Relaxed crystal structures

YbPdZn (Pnma), relaxed in r2SCAN:
{"group": "Pnma", "cell": {"a": 6.923, "b": 4.294, "c": 7.77}, "sites": [["Yb", "4c", 0.0183, 0.25, 0.192], ["Pd", "4c", 0.2799, 0.25, 0.8918], ["Zn", "4c", 0.1616, 0.25, 0.5726]]}

KNaPd (Pnma), relaxed in r2SCAN:
{"group": "Pnma", "cell": {"a": 8.11, "b": 4.793, "c": 8.885}, "sites": [["K", "4c", 0.0185, 0.25, 0.1779], ["Pd", "4c", 0.281, 0.25, 0.885], ["Na", "4c", 0.1424, 0.25, 0.5684]]}

CsKPd (P63/mmc), relaxed in r2SCAN:
{"group": "P6_3/mmc", "cell": {"a": 5.665, "c": 8.018}, "sites": [["Cs", "2a", 0, 0, 0], ["Pd", "2c", "1/3", "2/3", 0.25], ["K", "2d", "1/3", "2/3", 0.75]]}
